Relaxed surfaces of MoCr2O6 (P42/mnm)

Miller indices refer to the conventional cell with roughly a = 4.6 Å, c = 8.8 Å. A slab's termination, or an adsorbate's site, needn't be the most stable one. Unless it was free, the lattice is the bulk crystal's, which may come from another functional.

A (110) slab with OH added as an adsorbate (12 Cr, 1 H, 6 Mo and 37 O atoms, net moment 2.8 μB), relaxed in r2SCAN+U with the first 18 atoms held:
56
Lattice="6.48 0 0 0 8.8518 0 0 0 23.6508" pbc="T T F"
O 6.478 2.971 6.019
O 6.47 5.844 6.095
O 6.469 8.704 6.113
O 1.978 1.412 7.128
O 4.481 1.409 7.106
Mo 6.471 4.368 7.106
O 1.979 4.393 7.193
O 4.483 4.391 7.18
O 1.994 7.368 7.219
O 4.473 7.366 7.232
Cr 6.471 7.4 7.248
Cr 6.47 1.435 7.266
Cr 3.23 2.917 7.363
Cr 3.233 5.847 7.41
Mo 3.233 8.835 7.535
O 6.468 3.019 8.573
O 6.474 5.889 8.575
O 6.47 8.846 8.63
O 3.252 2.898 9.238
O 3.253 0.012 9.315
O 3.246 5.94 9.288
O 1.269 1.43 10.523
O 1.305 4.402 10.492
Mo 3.235 4.412 10.49
O 5.17 4.397 10.54
Cr 0 5.862 10.503
Mo 0.012 8.836 10.523
O 5.221 1.439 10.564
Cr 3.246 1.495 10.625
Cr 0.006 2.965 10.558
O 1.28 7.441 10.559
Cr 3.25 7.393 10.627
O 5.21 7.443 10.587
O 3.195 2.969 11.835
O 3.203 5.896 11.797
O 3.211 0.02 11.928
O 0.078 2.956 12.424
O 0.037 0.018 12.467
O 0.048 5.81 12.529
O 4.555 1.536 13.62
Cr 3.299 5.896 13.639
Cr 6.378 1.466 13.732
Cr 3.306 2.998 13.667
O 4.508 7.422 13.747
O 4.533 4.457 13.835
Cr 6.44 7.446 13.774
Mo 3.155 0.002 13.86
O 2.019 1.461 13.874
O 2.025 4.448 13.949
O 1.987 7.441 13.941
Mo 0.074 4.549 13.991
O 6.402 0.164 14.928
O 6.447 3.016 14.906
O 6.453 5.915 15.096
O 3.722 0.208 15.633
H 4.692 0.19 15.791

A (110) slab with OH added as an adsorbate (12 Cr, 1 H, 6 Mo and 37 O atoms, net moment 1 μB), relaxed in r2SCAN+U with the first 18 atoms held:
56
Lattice="6.48 0 0 0 8.8518 0 0 0 23.6508" pbc="T T F"
O 6.478 2.971 6.019
O 6.47 5.844 6.095
O 6.469 8.704 6.113
O 1.978 1.412 7.128
O 4.481 1.409 7.106
Mo 6.471 4.368 7.106
O 1.979 4.393 7.193
O 4.483 4.391 7.18
O 1.994 7.368 7.219
O 4.473 7.366 7.232
Cr 6.471 7.4 7.248
Cr 6.47 1.435 7.266
Cr 3.23 2.917 7.363
Cr 3.233 5.847 7.41
Mo 3.233 8.835 7.535
O 6.468 3.019 8.573
O 6.474 5.889 8.575
O 6.47 8.846 8.63
O 3.251 0.004 9.33
O 3.255 2.954 9.274
O 3.248 5.893 9.31
O 1.285 1.421 10.54
O 1.327 4.42 10.485
Mo 3.238 4.413 10.471
O 5.152 4.42 10.534
Cr 0.005 5.873 10.513
Mo 0.01 8.85 10.53
O 5.207 1.418 10.578
Cr 0.008 2.969 10.56
O 1.283 7.429 10.562
O 5.212 7.433 10.599
Cr 3.247 1.471 10.655
Cr 3.247 7.387 10.662
O 3.206 3.039 11.828
O 3.204 5.827 11.824
O 3.219 0.009 11.914
O 0.058 0.021 12.466
O 0.059 2.968 12.516
O 0.056 5.797 12.528
O 4.528 1.505 13.662
Cr 3.28 3.001 13.686
Cr 3.276 5.899 13.678
O 4.518 7.412 13.72
Cr 6.465 1.476 13.758
Cr 0 7.43 13.758
Mo 3.258 0.023 13.91
O 2.013 1.441 13.899
O 4.508 4.454 13.889
O 2.01 7.477 13.939
Mo 0.052 4.505 14.001
O 2.023 4.451 13.993
O 6.381 0.151 14.929
O 6.458 3.006 14.976
O 6.451 5.913 15.069
O 3.754 0.094 15.71
H 4.724 0.13 15.873

A (110) slab with OH added as an adsorbate (12 Cr, 1 H, 6 Mo and 37 O atoms, net moment 1 μB), relaxed in r2SCAN+U with the first 18 atoms held:
56
Lattice="6.48 0 0 0 8.8518 0 0 0 23.6508" pbc="T T F"
O 6.478 2.971 6.019
O 6.47 5.844 6.095
O 6.469 8.704 6.113
O 1.978 1.412 7.128
O 4.481 1.409 7.106
Mo 6.471 4.368 7.106
O 1.979 4.393 7.193
O 4.483 4.391 7.18
O 1.994 7.368 7.219
O 4.473 7.366 7.232
Cr 6.471 7.4 7.248
Cr 6.47 1.435 7.266
Cr 3.23 2.917 7.363
Cr 3.233 5.847 7.41
Mo 3.233 8.835 7.535
O 6.468 3.019 8.573
O 6.474 5.889 8.575
O 6.47 8.846 8.63
O 3.251 2.886 9.246
O 3.244 5.932 9.288
O 3.25 8.849 9.318
Mo 0.006 0.009 10.507
Cr 0.005 2.978 10.53
O 1.309 4.434 10.5
Mo 3.237 4.402 10.489
O 5.171 4.434 10.537
Cr 0.004 5.879 10.515
O 1.271 7.429 10.541
O 1.279 1.409 10.554
O 5.209 1.411 10.582
Cr 3.246 1.476 10.624
Cr 3.247 7.376 10.622
O 5.219 7.428 10.567
O 3.208 2.947 11.831
O 3.204 5.88 11.806
O 3.214 8.846 11.931
O 0.037 5.875 12.413
O 0.063 2.988 12.548
O 0.032 8.833 12.476
Cr 3.294 5.832 13.646
O 4.553 1.447 13.687
Cr 3.298 2.929 13.663
Cr 6.439 7.313 13.663
O 4.515 7.356 13.72
Cr 6.4 1.338 13.811
O 4.536 4.382 13.841
O 1.998 1.39 13.897
O 2.013 4.38 13.936
O 1.985 7.376 13.895
Mo 3.166 8.791 13.853
Mo 0.064 4.262 14.01
O 6.402 0.015 14.927
O 6.457 5.801 14.907
O 6.453 2.898 15.115
O 3.666 0.036 15.665
H 4.621 0.02 15.867

A (110) slab with O added as an adsorbate (12 Cr, 6 Mo and 37 O atoms, net moment 3 μB), relaxed in r2SCAN+U with the first 18 atoms held:
55
Lattice="6.48 0 0 0 8.8518 0 0 0 23.6508" pbc="T T F"
O 6.478 2.971 6.019
O 6.47 5.844 6.095
O 6.469 8.704 6.113
O 1.978 1.412 7.128
O 4.481 1.409 7.106
Mo 6.471 4.368 7.106
O 1.979 4.393 7.193
O 4.483 4.391 7.18
O 1.994 7.368 7.219
O 4.473 7.366 7.232
Cr 6.471 7.4 7.248
Cr 6.47 1.435 7.266
Cr 3.23 2.917 7.363
Cr 3.233 5.847 7.41
Mo 3.233 8.835 7.535
O 6.468 3.019 8.573
O 6.474 5.889 8.575
O 6.47 8.846 8.63
O 3.235 2.904 9.238
O 3.234 0.011 9.303
O 3.23 5.947 9.275
Mo 3.23 4.447 10.444
O 1.319 4.383 10.548
O 5.141 4.384 10.546
Cr 6.473 5.858 10.519
Mo 6.475 8.846 10.541
O 1.271 1.405 10.553
O 5.19 1.402 10.554
Cr 6.468 2.947 10.554
O 1.257 7.427 10.585
O 5.21 7.429 10.594
Cr 3.234 1.457 10.672
Cr 3.233 7.433 10.682
O 3.228 2.918 11.848
O 3.227 5.901 11.799
O 3.237 0.038 11.904
O 0.003 0.039 12.49
O 6.468 2.884 12.512
O 6.472 5.785 12.529
Cr 3.228 2.935 13.59
Cr 3.228 5.883 13.642
Cr 0.004 7.404 13.737
Cr 0.016 1.472 13.823
O 1.994 1.522 13.871
O 4.467 1.518 13.862
O 1.988 4.388 13.877
O 4.469 4.382 13.875
O 1.974 7.421 13.867
O 4.502 7.404 13.869
Mo 6.47 4.476 13.99
Mo 3.259 8.816 14.146
O 6.461 0.163 14.903
O 0 2.986 14.986
O 6.469 5.868 15.057
O 3.242 0.042 15.821

A (110) slab (12 Cr, 6 Mo and 36 O atoms), relaxed in r2SCAN+U with the first 18 atoms held:
54
Lattice="6.48 0 0 0 8.8518 0 0 0 23.6508" pbc="T T F"
O 6.478 2.971 6.019
O 6.47 5.844 6.095
O 6.469 8.704 6.113
O 1.978 1.412 7.128
O 4.481 1.409 7.106
Mo 6.471 4.368 7.106
O 1.979 4.393 7.193
O 4.483 4.391 7.18
O 1.994 7.368 7.219
O 4.473 7.366 7.232
Cr 6.471 7.4 7.248
Cr 6.47 1.435 7.266
Cr 3.23 2.917 7.363
Cr 3.233 5.847 7.41
Mo 3.233 8.835 7.535
O 6.468 3.019 8.573
O 6.474 5.889 8.575
O 6.47 8.846 8.63
O 3.236 2.942 9.269
O 3.229 5.914 9.276
O 3.233 8.84 9.318
Mo 6.472 0.004 10.519
O 1.27 1.412 10.529
O 5.191 1.411 10.53
Cr 3.231 1.52 10.544
Cr 6.474 5.875 10.501
Cr 6.47 2.963 10.552
O 1.304 4.415 10.579
Mo 3.232 4.44 10.556
O 5.16 4.418 10.579
Cr 3.233 7.321 10.57
O 1.267 7.438 10.587
O 5.2 7.437 10.59
O 3.23 0.013 11.827
O 3.235 2.942 11.834
O 3.228 5.924 11.883
O 6.474 0.077 12.513
O 6.471 2.79 12.5
O 6.475 5.851 12.603
Mo 3.233 0.062 13.592
Cr 3.233 3.04 13.71
Cr 3.236 5.978 13.741
Cr 6.475 7.504 13.817
O 1.999 1.542 13.938
O 4.464 1.54 13.95
Cr 6.474 1.571 13.87
O 1.953 4.5 13.942
O 4.516 4.497 13.932
O 1.983 7.474 14.021
O 4.487 7.472 14.004
Mo 6.475 4.639 14.069
O 6.476 0.264 14.919
O 6.476 3.05 14.982
O 6.467 5.964 15.195

A (110) slab with O2H added as an adsorbate (12 Cr, 1 H, 6 Mo and 38 O atoms, net moment 2.7 μB), relaxed in r2SCAN+U with the first 18 atoms held:
57
Lattice="6.48 0 0 0 8.8518 0 0 0 23.6508" pbc="T T F"
O 6.478 2.971 6.019
O 6.47 5.844 6.095
O 6.469 8.704 6.113
O 1.978 1.412 7.128
O 4.481 1.409 7.106
Mo 6.471 4.368 7.106
O 1.979 4.393 7.193
O 4.483 4.391 7.18
O 1.994 7.368 7.219
O 4.473 7.366 7.232
Cr 6.471 7.4 7.248
Cr 6.47 1.435 7.266
Cr 3.23 2.917 7.363
Cr 3.233 5.847 7.41
Mo 3.233 8.835 7.535
O 6.468 3.019 8.573
O 6.474 5.889 8.575
O 6.47 8.846 8.63
O 3.241 2.911 9.245
O 3.239 0.009 9.32
O 3.234 5.91 9.297
Cr 6.476 2.974 10.549
O 1.323 4.418 10.546
Mo 3.236 4.396 10.537
Cr 6.479 5.864 10.519
Mo 6.477 8.846 10.536
O 1.272 1.413 10.57
O 5.198 1.413 10.581
Cr 3.236 1.529 10.57
O 5.149 4.42 10.556
Cr 3.237 7.341 10.564
O 1.275 7.439 10.572
O 5.2 7.439 10.583
O 3.228 5.907 11.835
O 3.227 0.007 11.865
O 3.233 2.93 11.883
O 0.009 8.85 12.52
O 0.012 3.018 12.553
O 0.009 5.817 12.55
Mo 3.265 8.841 13.644
Cr 3.238 2.968 13.732
Cr 3.242 5.861 13.69
Cr 0.01 1.473 13.808
Cr 0.013 7.366 13.798
O 4.484 1.394 13.91
O 4.487 7.437 13.884
O 2.008 7.457 13.943
O 2.008 1.378 13.963
Mo 0.002 4.424 13.984
O 2.011 4.42 13.97
O 4.474 4.418 13.955
O 0.007 2.987 15.056
O 0.001 5.86 15.056
O 6.397 8.843 15.113
H 0.538 8.844 15.847
O 3.374 8.811 16.231
O 2.377 0.071 16.925

A (110) slab with O2H added as an adsorbate (12 Cr, 1 H, 6 Mo and 38 O atoms, net moment 3 μB), relaxed in r2SCAN+U with the first 18 atoms held:
57
Lattice="6.48 0 0 0 8.8518 0 0 0 23.6508" pbc="T T F"
O 6.478 2.971 6.019
O 6.47 5.844 6.095
O 6.469 8.704 6.113
O 1.978 1.412 7.128
O 4.481 1.409 7.106
Mo 6.471 4.368 7.106
O 1.979 4.393 7.193
O 4.483 4.391 7.18
O 1.994 7.368 7.219
O 4.473 7.366 7.232
Cr 6.471 7.4 7.248
Cr 6.47 1.435 7.266
Cr 3.23 2.917 7.363
Cr 3.233 5.847 7.41
Mo 3.233 8.835 7.535
O 6.468 3.019 8.573
O 6.474 5.889 8.575
O 6.47 8.846 8.63
O 3.232 2.908 9.244
O 3.232 0.012 9.32
O 3.226 5.938 9.298
Mo 6.466 0.003 10.507
O 1.266 1.417 10.545
O 5.195 1.423 10.525
Cr 6.472 2.958 10.548
O 1.301 4.406 10.546
Mo 3.233 4.412 10.501
O 5.16 4.407 10.537
Cr 6.47 5.864 10.489
Cr 3.233 1.501 10.618
O 1.26 7.449 10.601
Cr 3.232 7.398 10.626
O 5.202 7.441 10.588
O 3.23 5.908 11.812
O 3.241 0.031 11.925
O 3.24 2.961 11.853
O 6.432 0.082 12.486
O 6.447 2.845 12.459
O 6.443 5.809 12.544
Cr 3.224 3.001 13.692
Cr 3.216 5.927 13.65
Cr 6.437 7.47 13.73
Mo 3.176 0.039 13.843
O 1.951 1.502 13.835
Cr 6.438 1.528 13.825
O 1.933 7.446 13.799
O 4.466 1.476 13.895
O 1.949 4.466 13.902
O 4.484 4.47 13.911
O 4.47 7.467 13.871
Mo 6.458 4.589 14.003
O 0.032 0.204 14.862
O 6.455 3.02 14.938
O 6.455 5.942 15.103
O 3.118 8.848 15.792
O 4.317 8.774 16.533
H 3.956 8.734 17.43

A (110) slab with O2H added as an adsorbate (12 Cr, 1 H, 6 Mo and 38 O atoms, net moment 1 μB), relaxed in r2SCAN+U with the first 18 atoms held:
57
Lattice="6.48 0 0 0 8.8518 0 0 0 23.6508" pbc="T T F"
O 6.478 2.971 6.019
O 6.47 5.844 6.095
O 6.469 8.704 6.113
O 1.978 1.412 7.128
O 4.481 1.409 7.106
Mo 6.471 4.368 7.106
O 1.979 4.393 7.193
O 4.483 4.391 7.18
O 1.994 7.368 7.219
O 4.473 7.366 7.232
Cr 6.471 7.4 7.248
Cr 6.47 1.435 7.266
Cr 3.23 2.917 7.363
Cr 3.233 5.847 7.41
Mo 3.233 8.835 7.535
O 6.468 3.019 8.573
O 6.474 5.889 8.575
O 6.47 8.846 8.63
O 3.246 2.974 9.274
O 3.238 5.877 9.311
O 3.242 8.849 9.329
Mo 0.002 0.003 10.526
O 1.277 1.43 10.535
O 1.321 4.408 10.511
Mo 3.233 4.424 10.522
O 5.145 4.419 10.538
Cr 0.004 5.866 10.51
O 5.194 1.419 10.56
Cr 3.234 1.498 10.619
Cr 6.471 2.969 10.562
O 1.278 7.429 10.568
Cr 3.24 7.366 10.644
O 5.209 7.431 10.595
O 3.203 5.805 11.849
O 3.234 0.025 11.868
O 3.224 3.018 11.853
O 0.054 0.057 12.454
O 6.472 2.969 12.547
O 0.044 5.767 12.509
O 4.555 7.437 13.554
Cr 3.232 3.022 13.731
Cr 0.034 7.409 13.689
Cr 0.076 1.447 13.822
Cr 3.257 5.956 13.769
O 1.975 7.49 13.76
Mo 3.319 8.837 13.793
O 2.018 1.442 13.915
O 4.466 1.476 13.884
Mo 0.012 4.479 13.995
O 2 4.475 14.011
O 4.481 4.458 13.959
O 6.416 0.101 14.904
O 0.017 2.998 15.004
O 6.401 5.934 15.036
O 3.509 8.257 15.686
O 3.54 6.823 15.799
H 4.484 6.681 16.017

A (110) slab with O2H added as an adsorbate (12 Cr, 1 H, 6 Mo and 38 O atoms, net moment 1 μB), relaxed in r2SCAN+U with the first 18 atoms held:
57
Lattice="6.48 0 0 0 8.8518 0 0 0 23.6508" pbc="T T F"
O 6.478 2.971 6.019
O 6.47 5.844 6.095
O 6.469 8.704 6.113
O 1.978 1.412 7.128
O 4.481 1.409 7.106
Mo 6.471 4.368 7.106
O 1.979 4.393 7.193
O 4.483 4.391 7.18
O 1.994 7.368 7.219
O 4.473 7.366 7.232
Cr 6.471 7.4 7.248
Cr 6.47 1.435 7.266
Cr 3.23 2.917 7.363
Cr 3.233 5.847 7.41
Mo 3.233 8.835 7.535
O 6.468 3.019 8.573
O 6.474 5.889 8.575
O 6.47 8.846 8.63
O 3.225 2.898 9.248
O 3.224 0.001 9.316
O 3.218 5.917 9.287
Mo 6.464 0.007 10.51
Cr 6.46 2.985 10.528
O 1.296 4.437 10.533
Mo 3.227 4.395 10.519
O 5.158 4.443 10.509
Cr 6.467 5.88 10.52
O 5.2 7.418 10.531
O 1.257 1.41 10.581
O 5.19 1.413 10.56
Cr 3.225 1.498 10.615
O 1.256 7.425 10.554
Cr 3.229 7.354 10.598
O 3.236 5.884 11.831
O 3.254 2.961 11.852
O 3.247 8.835 11.88
O 6.447 5.871 12.427
O 6.425 3.019 12.533
O 6.429 8.79 12.465
O 1.884 1.384 13.566
O 4.516 1.372 13.725
Cr 3.188 2.861 13.73
Cr 3.205 5.805 13.686
Cr 6.458 7.308 13.701
Cr 6.473 1.312 13.793
Mo 3.222 8.819 13.76
O 1.953 4.359 13.9
O 1.973 7.379 13.861
O 4.453 7.386 13.916
Mo 6.43 4.244 14.006
O 4.464 4.346 13.956
O 0.006 0.029 14.922
O 6.461 5.783 14.915
O 0.053 2.861 15.108
O 3.027 0.558 15.653
O 2.971 1.983 15.803
H 2.05 2.098 16.106

A (110) slab with O2H added as an adsorbate (12 Cr, 1 H, 6 Mo and 38 O atoms, net moment 1 μB), relaxed in r2SCAN+U with the first 18 atoms held:
57
Lattice="6.48 0 0 0 8.8518 0 0 0 23.6508" pbc="T T F"
O 6.478 2.971 6.019
O 6.47 5.844 6.095
O 6.469 8.704 6.113
O 1.978 1.412 7.128
O 4.481 1.409 7.106
Mo 6.471 4.368 7.106
O 1.979 4.393 7.193
O 4.483 4.391 7.18
O 1.994 7.368 7.219
O 4.473 7.366 7.232
Cr 6.471 7.4 7.248
Cr 6.47 1.435 7.266
Cr 3.23 2.917 7.363
Cr 3.233 5.847 7.41
Mo 3.233 8.835 7.535
O 6.468 3.019 8.573
O 6.474 5.889 8.575
O 6.47 8.846 8.63
O 3.245 2.913 9.239
O 3.241 0.014 9.319
O 3.238 5.928 9.298
O 1.26 1.443 10.526
O 5.21 1.437 10.548
O 1.302 4.397 10.514
Mo 3.235 4.413 10.519
O 5.169 4.402 10.534
Cr 0.002 5.861 10.499
Mo 6.479 8.837 10.506
Cr 3.234 1.522 10.598
Cr 6.475 2.967 10.553
O 1.274 7.446 10.566
Cr 3.239 7.375 10.614
O 5.206 7.448 10.586
O 3.213 5.883 11.813
O 3.219 0.034 11.881
O 3.227 2.959 11.876
O 0.014 2.969 12.425
O 0.032 0.068 12.464
O 0.034 5.823 12.532
O 4.578 7.465 13.554
Cr 0.004 1.539 13.709
Cr 3.258 3.037 13.724
Cr 3.273 5.98 13.697
O 1.945 7.474 13.701
Mo 3.24 0.027 13.76
Cr 6.469 7.54 13.785
O 2.008 1.457 13.934
O 4.489 1.464 13.882
O 4.51 4.491 13.905
O 1.996 4.505 13.951
Mo 0.032 4.62 14.011
O 0.004 3.072 14.911
O 6.457 8.814 14.922
O 6.41 6 15.115
O 3.43 8.264 15.645
O 3.477 6.838 15.775
H 4.402 6.71 16.065
